Relaxed structures from a DFT study of interstitial O at the coincidence interface of B20 CoSi(001) with Ru(0001)

They can include metastable forms and reference structures, such as a clean host or a free molecule. Learned potentials proposed many of the starting structures, and made any amorphous part.

A periodic cell (64 Co, 1 O and 64 Si atoms), relaxed in r2SCAN:
129
Lattice="0 8.7648 8.7648 8.7648 0 8.7648 8.7648 8.7648 0" pbc="T T T"
Si 5.078 5.073 1.521
Si 9.445 9.45 1.53
Co 1.552 2.831 1.566
Co 5.94 7.215 1.553
Co 3.754 3.75 2.843
Co 8.133 8.128 2.85
Si 2.885 1.506 2.897
Si 7.259 5.904 2.89
Si 1.533 3.71 3.698
Si 5.889 3.707 3.713
Si 5.899 8.085 3.693
Si 10.281 8.082 3.715
Co 9.424 10.313 3.745
Co 5.028 1.557 3.761
Co 5.031 5.944 3.753
Co 9.407 5.946 3.753
Co 2.849 5.033 5.032
Co 7.213 5.031 5.032
Co 7.203 9.421 5.035
Co 11.605 9.405 5.036
Si 3.711 2.885 5.078
Si 3.709 7.261 5.077
Si 8.081 7.271 5.08
Si 8.194 11.683 5.05
Co 5.933 2.838 5.946
Si 5.075 5.079 5.9
Si 9.444 5.079 5.905
Co 5.943 7.216 5.948
Co 10.323 7.216 5.945
Si 5.079 9.469 5.876
Si 9.459 9.46 5.899
Si 13.836 9.453 5.899
Co 10.347 11.606 5.942
Si 9.484 13.855 5.896
Co 1.569 7.228 5.955
Co 6.212 11.733 5.972
Co 3.754 3.756 7.223
Co 8.113 3.752 7.225
Co 8.133 8.129 7.219
Co 12.517 8.124 7.222
Co 3.766 8.193 7.211
Co 8.186 12.552 7.237
Si 7.249 1.509 7.267
Si 2.892 5.905 7.271
Si 7.261 5.896 7.269
Si 11.649 5.891 7.267
Si 7.271 10.264 7.293
Si 11.651 10.272 7.261
Si 5.889 3.708 8.088
Si 10.24 3.697 8.107
Co 9.406 5.94 8.133
Co 13.799 5.933 8.138
Co 5.023 5.959 8.135
Si 1.501 8.08 8.102
Si 5.904 8.091 8.094
Si 10.276 8.081 8.081
Si 14.66 8.084 8.091
Co 9.418 10.321 8.132
Co 13.789 10.319 8.128
Si 5.933 12.48 8.136
Si 10.299 12.467 8.093
Co 9.424 14.712 8.141
Co 9.373 1.546 8.153
Co 5.046 10.29 8.259
Co 7.218 5.03 9.409
Co 11.603 5.013 9.393
Si 12.469 7.252 9.447
Co 7.235 9.403 9.431
Co 11.601 9.397 9.393
Co 15.985 9.408 9.413
Si 12.472 11.646 9.445
Co 7.233 13.811 9.427
Co 11.611 13.796 9.419
Si 8.077 2.885 9.462
Si 3.709 7.266 9.471
Si 8.089 7.262 9.458
Co 2.82 9.383 9.454
Si 3.697 11.627 9.492
Si 8.095 11.651 9.457
Si 8.087 16.034 9.464
Si 9.461 5.073 10.274
Co 5.947 7.218 10.332
Co 10.329 7.207 10.313
Si 5.088 9.442 10.326
Si 13.843 9.44 10.253
Si 9.454 9.452 10.27
Co 5.953 11.601 10.339
Co 10.324 11.607 10.319
Co 14.707 11.607 10.31
Si 9.456 13.846 10.272
Si 13.847 13.844 10.279
Co 10.323 15.981 10.336
Co 8.149 3.757 11.595
Si 7.274 5.898 11.643
Si 11.651 5.888 11.646
Co 3.752 8.119 11.622
Co 8.134 8.13 11.601
Co 12.511 8.106 11.584
Si 11.638 10.216 11.576
Si 16.038 10.281 11.649
Co 8.103 12.521 11.593
Co 12.514 12.504 11.586
Si 7.265 10.273 11.655
Si 11.655 14.661 11.656
Co 13.817 10.273 12.404
Si 10.189 12.531 12.429
Co 9.421 5.94 12.507
Si 5.899 8.078 12.479
Si 10.264 8.068 12.451
Co 9.403 10.336 12.503
Si 14.684 12.466 12.457
Co 13.8 14.702 12.522
Si 12.116 11.588 13.556
Co 11.541 9.364 13.747
Si 8.096 7.269 13.84
Co 7.213 9.409 13.794
Si 8.059 11.645 13.837
Co 11.604 13.774 13.82
Co 16.033 13.826 13.775
Si 12.472 16.025 13.847
Si 9.422 9.441 14.653
O 13.216 11.245 14.748
Co 10.248 11.587 14.728
Si 13.871 13.883 14.679
Co 14.715 15.994 14.714
Co 8.125 8.131 15.993
Si 16.046 14.667 16.035
Si 11.54 10.238 16.118
Co 12.485 12.472 16.054

A periodic cell (64 Co and 64 Si atoms), relaxed in r2SCAN:
128
Lattice="0 8.7648 8.7648 8.7648 0 8.7648 8.7648 8.7648 0" pbc="T T T"
Si 5.074 5.074 1.514
Si 9.457 9.456 1.514
Co 1.559 2.835 1.561
Co 5.942 7.217 1.561
Co 3.751 3.75 2.838
Co 8.133 8.132 2.838
Si 2.883 1.511 2.885
Si 7.265 5.894 2.885
Si 1.512 3.703 3.705
Si 5.894 3.703 3.705
Si 5.895 8.085 3.705
Si 10.277 8.085 3.705
Co 5.027 1.559 3.753
Co 5.027 5.941 3.753
Co 9.409 5.941 3.753
Co 9.409 10.323 3.753
Co 2.836 5.026 5.029
Co 7.218 5.026 5.029
Co 7.218 9.409 5.029
Co 11.6 9.409 5.029
Si 3.703 2.882 5.076
Si 3.703 7.265 5.076
Si 8.086 7.265 5.076
Si 8.086 11.647 5.076
Co 5.942 2.835 5.944
Si 5.074 5.074 5.897
Si 9.457 5.074 5.897
Co 1.559 7.217 5.944
Co 5.942 7.217 5.944
Co 10.324 7.217 5.944
Si 5.074 9.456 5.897
Si 9.457 9.456 5.897
Si 13.839 9.456 5.897
Co 5.942 11.6 5.944
Co 10.324 11.6 5.944
Si 9.457 13.838 5.897
Co 8.133 3.75 7.22
Co 3.751 3.75 7.22
Co 3.751 8.133 7.22
Co 8.133 8.132 7.22
Co 12.516 8.132 7.22
Co 8.133 12.515 7.22
Si 7.265 1.511 7.267
Si 2.883 5.894 7.267
Si 7.265 5.894 7.267
Si 11.648 5.894 7.268
Si 7.265 10.276 7.268
Si 11.648 10.276 7.267
Co 9.409 1.559 8.135
Si 5.895 3.703 8.088
Si 10.277 3.703 8.088
Co 5.027 5.941 8.135
Co 9.409 5.941 8.135
Co 13.792 5.941 8.135
Si 1.512 8.085 8.088
Si 5.895 8.085 8.088
Si 10.277 8.085 8.088
Si 14.659 8.085 8.088
Co 5.027 10.324 8.135
Co 9.409 10.323 8.135
Co 13.792 10.323 8.135
Si 5.895 12.467 8.088
Si 10.277 12.467 8.088
Co 9.409 14.706 8.135
Co 7.218 5.026 9.411
Co 11.6 5.026 9.411
Co 2.836 9.408 9.411
Co 7.218 9.409 9.411
Co 11.6 9.409 9.411
Co 15.983 9.409 9.411
Co 7.218 13.791 9.411
Co 11.6 13.791 9.411
Si 8.086 2.882 9.459
Si 3.703 7.265 9.459
Si 8.086 7.265 9.459
Si 12.468 7.265 9.459
Si 3.703 11.647 9.459
Si 8.086 11.647 9.459
Si 12.468 11.647 9.459
Si 8.086 16.029 9.459
Si 9.457 5.074 10.279
Co 5.942 7.217 10.326
Co 10.324 7.217 10.326
Si 5.074 9.456 10.279
Si 9.457 9.456 10.279
Si 13.839 9.456 10.279
Co 5.942 11.6 10.326
Co 10.324 11.6 10.326
Co 14.707 11.6 10.326
Si 9.457 13.838 10.279
Si 13.839 13.838 10.279
Co 10.324 15.982 10.326
Co 8.133 3.75 11.602
Si 7.265 5.894 11.65
Si 11.648 5.894 11.65
Co 3.751 8.132 11.602
Co 8.133 8.132 11.602
Co 12.515 8.132 11.602
Si 7.265 10.276 11.65
Si 11.648 10.276 11.65
Si 16.03 10.276 11.65
Co 8.133 12.515 11.602
Co 12.515 12.515 11.602
Si 11.648 14.659 11.65
Co 9.409 5.941 12.517
Si 5.895 8.085 12.47
Si 10.277 8.085 12.47
Co 9.409 10.323 12.518
Co 13.792 10.323 12.517
Si 10.277 12.467 12.47
Si 14.659 12.467 12.47
Co 13.792 14.706 12.518
Si 8.086 7.265 13.841
Co 7.218 9.408 13.794
Co 11.6 9.408 13.793
Si 8.086 11.647 13.841
Si 12.468 11.647 13.841
Co 11.6 13.791 13.794
Co 15.983 13.791 13.794
Si 12.468 16.029 13.841
Si 9.457 9.456 14.661
Co 10.324 11.6 14.709
Si 13.839 13.838 14.661
Co 14.707 15.982 14.709
Co 8.133 8.132 15.985
Si 11.648 10.276 16.032
Co 12.515 12.515 15.985
Si 16.03 14.659 16.032

A periodic cell (60 Co, 1 O, 60 Ru and 60 Si atoms), relaxed in r2SCAN with the first 35 atoms held:
181
Lattice="8.7644 4.3822 0 -4.3822 8.7644 0 -0.4454 -0.5317 22.0139" pbc="T T T"
Ru 6.152 5.039 18.235
Ru -1.704 7.624 18.247
Ru 2.967 8.652 18.239
Ru 4.85 10.353 18.237
Ru 2.068 1.656 18.336
Ru 1.381 4.234 18.259
Ru 0.808 6.862 18.334
Ru 5.459 7.745 18.303
Ru 2.334 11.246 18.254
Ru 4.05 3.344 18.369
Ru -1.215 5.095 18.37
Ru 0.221 9.456 18.442
Ru -0.606 2.473 18.492
Ru -0.081 -0.174 18.567
Ru 3.491 5.972 18.563
Si 1.518 5.778 20.31
Si -2.846 5.906 20.283
Si 5.727 5.969 20.322
Co 2.265 7.986 20.345
Si 1.44 10.272 20.301
Co 2.367 3.61 20.377
Co -2.054 3.701 20.404
Co 6.685 3.731 20.366
Co -2.191 8.228 20.38
Si 1.256 1.531 20.461
Si 0.102 3.701 20.8
Si 4.454 8.05 20.829
Si 0.047 8.065 20.764
Si 4.497 3.641 21.019
Co -0.761 5.935 21.112
Si -4.341 8.024 21.062
Co 3.595 10.253 21.07
Co -0.853 1.538 21.203
Co 3.602 5.895 21.247
Co -0.76 10.262 21.161
Co 1.809 5.446 0.412
Co -2.585 5.504 0.393
Co 6.184 5.494 0.444
Co 1.812 9.842 0.389
Co 1.787 1.115 0.491
Si 2.701 3.316 0.501
Si -1.689 7.732 0.451
Si 2.671 7.699 0.483
Si 7.053 7.745 0.493
Si 2.696 12.09 0.461
Si -0.33 5.53 1.225
Si 4.052 9.903 1.225
Si -0.351 1.159 1.285
Co 4.945 3.274 1.332
Si 4.061 5.523 1.301
Co -3.848 7.665 1.32
Co 0.544 7.664 1.325
Si -0.317 9.892 1.25
Co 0.55 3.297 1.354
Co 4.934 7.683 1.354
Co -1.657 4.239 2.599
Co 2.73 4.218 2.61
Co 7.108 4.212 2.597
Si -2.525 6.366 2.632
Si 1.851 6.354 2.645
Co -1.65 8.595 2.599
Co 2.724 8.604 2.589
Si 1.861 10.732 2.641
Si 1.858 1.982 2.668
Si 6.237 6.367 2.658
Co -0.392 2.037 3.517
Co 4.001 2.029 3.509
Si 0.484 4.182 3.461
Si 4.872 4.168 3.465
Co -0.389 6.414 3.501
Co 3.989 6.415 3.517
Si -3.896 8.556 3.455
Si 0.491 8.555 3.453
Si 4.859 8.568 3.46
Co 3.993 10.801 3.5
Co 1.804 1.115 4.779
Si -1.713 3.369 4.821
Si 2.683 3.359 4.84
Co -2.591 5.513 4.78
Co 1.807 5.501 4.788
Co 6.173 5.509 4.779
Si -1.707 7.739 4.824
Si 2.675 7.743 4.83
Co 1.807 9.887 4.784
Si 2.673 12.127 4.83
Si -0.327 1.185 5.65
Si -0.338 5.562 5.633
Si -0.323 9.932 5.641
Co 0.542 3.328 5.686
Co 4.91 3.311 5.697
Si 4.043 5.554 5.658
Co -3.854 7.704 5.7
Co 0.546 7.688 5.683
Co 4.905 7.709 5.688
Si 4.038 9.96 5.655
Co -1.654 4.25 6.937
Co 7.113 4.268 6.923
Co -1.63 8.621 6.933
Si 1.866 1.989 7.015
Co 2.738 4.233 6.979
Si -2.539 6.413 7.026
Si 6.251 6.399 6.992
Co 2.737 8.634 6.957
Si 1.872 10.799 7.044
Si 1.85 6.379 7.052
Si 0.49 4.219 7.809
Co -0.395 6.431 7.842
Si 0.505 8.561 7.81
Si 4.852 8.586 7.813
Co 3.985 2.007 7.886
Co -0.342 2.073 7.852
Si 4.864 4.125 7.855
Co 3.972 6.463 7.873
Si -3.927 8.585 7.853
Co 3.961 10.855 7.913
Co 6.003 5.577 9.037
Co 1.977 1.02 9.119
Co -2.589 5.486 9.083
Co 1.871 9.87 9.131
Si -1.708 3.356 9.229
Co 1.813 5.478 9.178
Si 2.636 3.335 9.37
Si -1.579 7.683 9.43
Si 2.755 7.767 9.351
Co -3.685 7.629 9.936
Co 0.635 7.593 9.929
Co 4.788 3.196 10.005
Co 0.448 3.432 9.978
Si -0.516 5.509 9.967
Si 3.979 5.562 10.025
Co 4.951 7.692 9.997
Si -0.215 9.719 10.021
Si 2.651 11.934 10.041
O 7.357 4.927 10.117
Si 4.075 9.897 10.058
Si 0.149 1.248 10.197
Ru -1.698 3.554 11.819
Ru 2.983 4.37 11.789
Ru -2.297 6.236 11.858
Ru 2.396 7.091 11.902
Ru 1.834 9.697 11.898
Ru 0.459 5.3 12.031
Ru -2.873 8.829 11.989
Ru 3.512 1.849 12.068
Ru 5.081 6.194 12.098
Ru -0.266 7.983 12.088
Ru 4.467 8.803 12.138
Ru 3.886 11.457 12.077
Ru 0.944 2.651 12.176
Ru 5.614 3.591 12.199
Ru 7.562 5.301 12.208
Ru -0.632 2.469 14.149
Ru -1.207 5.045 14.057
Ru 3.455 5.931 14.101
Ru 0.859 6.822 14.103
Ru -1.815 7.674 14.113
Ru 2.86 8.537 14.069
Ru 0.258 9.475 14.088
Ru 4.965 10.33 14.143
Ru 2.321 11.156 14.139
Ru 0.005 -0.186 14.159
Ru 2.038 1.532 14.22
Ru 4.016 3.336 14.162
Ru 1.471 4.177 14.178
Ru 5.578 7.674 14.174
Ru 6.097 5.072 14.261
Ru 5.59 3.56 16.228
Ru 0.324 5.372 16.203
Ru -2.248 6.193 16.208
Ru -0.218 7.995 16.179
Ru 4.445 8.848 16.173
Ru 1.802 9.697 16.214
Ru 3.859 11.529 16.206
Ru 3.607 1.843 16.253
Ru 0.91 2.714 16.278
Ru -1.677 3.596 16.276
Ru 3.005 4.504 16.28
Ru 7.741 5.367 16.291
Ru 4.977 6.243 16.263
Ru 2.408 7.091 16.259
Ru -2.845 8.821 16.284

A periodic cell (60 Co, 1 O, 60 Ru and 60 Si atoms), relaxed in r2SCAN with the first 35 atoms held:
181
Lattice="8.7644 4.3822 0 -4.3822 8.7644 0 -0.4454 -0.5317 22.0139" pbc="T T T"
Ru 6.152 5.039 18.235
Ru -1.704 7.624 18.247
Ru 2.967 8.652 18.239
Ru 4.85 10.353 18.237
Ru 2.068 1.656 18.336
Ru 1.381 4.234 18.259
Ru 0.808 6.862 18.334
Ru 5.459 7.745 18.303
Ru 2.334 11.246 18.254
Ru 4.05 3.344 18.369
Ru -1.215 5.095 18.37
Ru 0.221 9.456 18.442
Ru -0.606 2.473 18.492
Ru -0.081 -0.174 18.567
Ru 3.491 5.972 18.563
Si 1.518 5.778 20.31
Si -2.846 5.906 20.283
Si 5.727 5.969 20.322
Co 2.265 7.986 20.345
Si 1.44 10.272 20.301
Co 2.367 3.61 20.377
Co -2.054 3.701 20.404
Co 6.685 3.731 20.366
Co -2.191 8.228 20.38
Si 1.256 1.531 20.461
Si 0.102 3.701 20.8
Si 4.454 8.05 20.829
Si 0.047 8.065 20.764
Si 4.497 3.641 21.019
Co -0.761 5.935 21.112
Si -4.341 8.024 21.062
Co 3.595 10.253 21.07
Co -0.853 1.538 21.203
Co 3.602 5.895 21.247
Co -0.76 10.262 21.161
Co 1.788 5.426 0.414
Co -2.607 5.482 0.396
Co 6.164 5.476 0.45
Co 1.788 9.819 0.392
Co 1.765 1.096 0.494
Si 2.676 3.293 0.505
Si -1.712 7.708 0.453
Si 2.642 7.673 0.484
Si 7.026 7.72 0.496
Si 2.672 12.066 0.462
Si -0.36 5.491 1.228
Si 4.022 9.864 1.228
Si -0.381 1.124 1.287
Co 4.917 3.239 1.334
Si 4.029 5.486 1.303
Co 0.516 7.625 1.332
Si -0.347 9.856 1.252
Co 4.891 12.01 1.32
Co 0.521 3.262 1.361
Co 4.906 7.643 1.36
Co -1.7 4.187 2.612
Co 2.685 4.172 2.623
Co 7.064 4.165 2.603
Si -2.57 6.311 2.64
Co -1.694 8.55 2.606
Co 2.68 8.554 2.598
Si 1.814 10.68 2.647
Si 1.811 1.934 2.68
Si 1.804 6.3 2.659
Si 6.189 6.313 2.675
Co -0.442 1.974 3.532
Co 3.951 1.971 3.524
Si 0.43 4.116 3.479
Si 4.82 4.105 3.474
Co -0.436 6.345 3.517
Co 3.939 6.346 3.535
Si -3.946 8.494 3.456
Si 0.437 8.489 3.461
Si 4.807 8.497 3.471
Co 3.944 10.734 3.507
Co 1.738 1.047 4.793
Si -1.781 3.281 4.844
Co -2.649 5.429 4.787
Co 1.743 5.422 4.811
Co 6.115 5.425 4.8
Si -1.768 7.661 4.821
Si 2.606 7.66 4.836
Co 1.741 9.809 4.787
Si 2.608 12.046 4.836
Si 2.612 3.281 4.86
Si -0.396 9.849 5.65
Si 3.969 9.854 5.648
Si -0.407 1.089 5.654
Co 0.462 3.235 5.715
Co 4.842 3.233 5.715
Si -0.414 5.465 5.66
Si 3.965 5.455 5.676
Co -3.919 7.61 5.672
Co 0.47 7.596 5.697
Co 4.838 7.601 5.708
Co -1.703 8.526 6.93
Si 1.779 1.888 7.041
Co -1.761 4.139 6.966
Co 2.638 4.123 7.034
Co 7.035 4.153 6.964
Si -2.614 6.305 7.025
Co 2.646 8.524 6.962
Si 1.772 10.674 7.032
Si 1.765 6.283 7.069
Si 6.137 6.262 7.061
Si -3.967 8.445 7.785
Si 0.397 8.436 7.841
Si 4.744 8.48 7.829
Co -0.478 1.927 7.897
Co 3.909 1.906 7.912
Si 0.362 4.098 7.859
Si 4.832 4.064 7.866
Co -0.504 6.323 7.883
Co 3.919 6.301 7.899
Co 3.876 10.734 7.87
Co 1.803 0.837 9.109
Co -2.742 5.421 9.101
Co 1.756 9.749 9.117
Co 6.094 5.335 9.248
Co 1.701 5.391 9.188
Si 6.837 7.626 9.214
Si 2.763 3.442 9.279
Si 2.645 7.651 9.293
Si 2.595 11.95 9.534
Si -1.704 7.581 9.586
Si -0.413 0.869 9.902
Co -3.899 7.555 9.914
Co 4.787 3.105 10.036
Co 0.073 3.271 10.026
Si -0.668 5.375 9.991
Co 0.548 7.453 9.962
Co 4.795 7.629 10.022
Si 3.944 5.507 10.097
Si -0.305 9.632 10.054
Si 3.882 9.828 10.062
O 1.735 2.458 10.156
Ru -2.271 6.284 11.816
Ru -1.707 3.648 11.889
Ru 2.466 7.144 11.854
Ru 1.869 9.779 11.896
Ru 3.067 4.451 11.993
Ru 0.503 5.374 11.983
Ru -2.838 8.864 11.967
Ru 3.622 1.868 12.147
Ru 5.717 3.663 12.135
Ru 7.652 5.43 12.086
Ru 5.147 6.249 12.109
Ru -0.213 8.041 12.113
Ru 4.511 8.864 12.137
Ru 3.859 11.525 12.056
Ru 1.1 2.725 12.163
Ru -1.173 5.087 14.044
Ru 0.013 -0.131 14.112
Ru -0.596 2.509 14.115
Ru 3.491 5.98 14.106
Ru 0.891 6.845 14.114
Ru -1.788 7.709 14.089
Ru 2.891 8.575 14.061
Ru 0.304 9.496 14.13
Ru 4.965 10.396 14.116
Ru 2.332 11.208 14.128
Ru 2.071 1.556 14.211
Ru 4.097 3.38 14.17
Ru 1.495 4.229 14.156
Ru 6.159 5.111 14.244
Ru 5.601 7.716 14.175
Ru 5.626 3.584 16.223
Ru 0.341 5.391 16.204
Ru -2.239 6.214 16.194
Ru -0.202 8.008 16.193
Ru 4.461 8.874 16.164
Ru 1.833 9.721 16.217
Ru 3.874 11.561 16.199
Ru -1.003 1.008 16.28
Ru 3.628 1.865 16.256
Ru 0.927 2.733 16.265
Ru -1.653 3.617 16.267
Ru 3.02 4.524 16.287
Ru 5.002 6.259 16.257
Ru 2.428 7.111 16.26
Ru -2.835 8.836 16.272

A periodic cell (60 Co, 1 O, 60 Ru and 60 Si atoms), relaxed in r2SCAN with the first 35 atoms held:
181
Lattice="8.7644 4.3822 0 -4.3822 8.7644 0 -0.4454 -0.5317 22.0139" pbc="T T T"
Ru 6.152 5.039 18.235
Ru -1.704 7.624 18.247
Ru 2.967 8.652 18.239
Ru 4.85 10.353 18.237
Ru 2.068 1.656 18.336
Ru 1.381 4.234 18.259
Ru 0.808 6.862 18.334
Ru 5.459 7.745 18.303
Ru 2.334 11.246 18.254
Ru 4.05 3.344 18.369
Ru -1.215 5.095 18.37
Ru 0.221 9.456 18.442
Ru -0.606 2.473 18.492
Ru -0.081 -0.174 18.567
Ru 3.491 5.972 18.563
Si 1.518 5.778 20.31
Si -2.846 5.906 20.283
Si 5.727 5.969 20.322
Co 2.265 7.986 20.345
Si 1.44 10.272 20.301
Co 2.367 3.61 20.377
Co -2.054 3.701 20.404
Co 6.685 3.731 20.366
Co -2.191 8.228 20.38
Si 1.256 1.531 20.461
Si 0.102 3.701 20.8
Si 4.454 8.05 20.829
Si 0.047 8.065 20.764
Si 4.497 3.641 21.019
Co -0.761 5.935 21.112
Si -4.341 8.024 21.062
Co 3.595 10.253 21.07
Co -0.853 1.538 21.203
Co 3.602 5.895 21.247
Co -0.76 10.262 21.161
Co 1.808 5.419 0.408
Co -2.586 5.476 0.389
Co 6.186 5.468 0.441
Si -1.693 7.704 0.448
Co 1.809 9.813 0.385
Co 1.788 1.089 0.488
Si 2.697 3.287 0.5
Si 2.663 7.669 0.481
Si 7.047 7.716 0.491
Si 2.692 12.059 0.457
Si -0.334 5.481 1.22
Si -0.321 9.844 1.244
Si 4.049 9.854 1.219
Si -0.355 1.111 1.279
Co 4.946 3.225 1.327
Si 4.058 5.474 1.294
Co -3.846 7.614 1.313
Co 0.544 7.613 1.326
Co 0.55 3.247 1.354
Co 4.935 7.63 1.353
Co 7.11 4.143 2.596
Co -1.656 4.169 2.601
Co 2.731 4.152 2.614
Si -2.526 6.295 2.63
Si 1.848 6.286 2.642
Co -1.652 8.53 2.599
Co 2.725 8.537 2.591
Si 1.857 10.663 2.636
Si 1.854 1.914 2.671
Si 6.234 6.295 2.66
Si -3.894 8.468 3.449
Co -0.393 1.944 3.517
Si 0.476 4.093 3.464
Si 4.87 4.077 3.464
Co -0.39 6.324 3.503
Co 3.993 6.322 3.517
Si 0.481 8.467 3.452
Si 4.861 8.475 3.459
Co -0.38 10.706 3.51
Co 3.995 10.707 3.494
Co 1.804 1.015 4.779
Si -1.713 3.255 4.827
Si 2.674 3.252 4.831
Co -2.579 5.399 4.772
Co 1.793 5.403 4.777
Co 6.185 5.39 4.774
Si -1.708 7.634 4.818
Si 2.668 7.635 4.814
Co 1.797 9.779 4.773
Si 2.67 12.008 4.821
Si -0.333 1.041 5.633
Si -0.347 5.438 5.646
Si 4.049 5.427 5.648
Si -0.339 9.821 5.648
Si 4.044 9.813 5.624
Co 0.533 3.183 5.68
Co 4.912 3.177 5.704
Co -3.844 7.566 5.666
Co 0.532 7.571 5.68
Co 4.918 7.567 5.684
Co 2.735 4.114 6.93
Co 7.124 4.087 6.941
Co -1.633 8.494 6.931
Co 2.748 8.476 6.934
Co -1.665 4.098 6.954
Si 6.238 6.217 7.012
Si -2.536 6.255 7.031
Si 1.868 6.258 7.008
Si 1.847 10.626 7.026
Si 1.876 1.88 7.062
Co -0.376 1.861 7.85
Si 0.471 4.001 7.792
Si -3.88 8.417 7.782
Si 0.477 8.399 7.819
Si 4.847 8.398 7.827
Co 3.995 10.643 7.838
Si 4.849 3.996 7.874
Co 4.026 6.246 7.874
Co -0.433 6.314 7.883
Co 3.963 1.88 7.954
Co 1.604 5.38 9.035
Co -2.629 5.316 9.12
Co 6.339 5.263 9.123
Co 1.871 9.638 9.069
Co 1.892 0.835 9.152
Si -1.751 3.157 9.23
Si 2.755 7.547 9.319
Si 2.8 11.926 9.323
Si -1.61 7.533 9.607
Si 2.692 2.819 9.935
Co 0.405 3.141 9.939
Co -3.79 7.497 9.89
Si -0.204 0.893 10.002
Co 5.119 2.951 9.975
Si -0.556 5.274 9.966
Co 0.635 7.409 9.971
Co 4.917 7.495 10.01
Si 3.975 9.777 10.041
O 2.895 4.557 10.08
Si 4.441 5.276 10.143
Si -0.178 9.569 10.066
Ru -1.708 3.642 11.73
Ru 1.837 9.807 11.829
Ru -2.329 6.306 11.855
Ru -2.896 8.882 11.94
Ru 3.552 1.953 12.03
Ru 0.455 5.393 12.032
Ru 2.372 7.185 11.983
Ru 3.849 11.54 12.04
Ru 0.997 2.74 12.145
Ru 5.613 3.702 12.128
Ru 7.572 5.417 12.091
Ru -0.251 8.033 12.109
Ru 4.473 8.851 12.117
Ru 2.954 4.545 12.204
Ru 5.06 6.268 12.184
Ru -0.021 -0.122 14.106
Ru -0.629 2.508 14.116
Ru -1.204 5.093 14.058
Ru 0.858 6.875 14.141
Ru -1.817 7.723 14.087
Ru 2.862 8.616 14.082
Ru 0.277 9.507 14.122
Ru 4.933 10.402 14.102
Ru 2.292 11.23 14.117
Ru 2.043 1.572 14.185
Ru 4.072 3.364 14.173
Ru 1.428 4.218 14.204
Ru 3.455 6.03 14.183
Ru 5.589 7.742 14.203
Ru 6.12 5.125 14.261
Ru 3.609 1.867 16.25
Ru 5.607 3.59 16.225
Ru 0.311 5.403 16.218
Ru -2.262 6.224 16.191
Ru -0.225 8.023 16.199
Ru 4.445 8.892 16.167
Ru 1.809 9.741 16.215
Ru 3.855 11.564 16.189
Ru -1.025 1.014 16.282
Ru 0.91 2.725 16.275
Ru -1.662 3.624 16.272
Ru 3.013 4.523 16.295
Ru 4.993 6.27 16.271
Ru 2.398 7.132 16.281
Ru -2.85 8.846 16.265
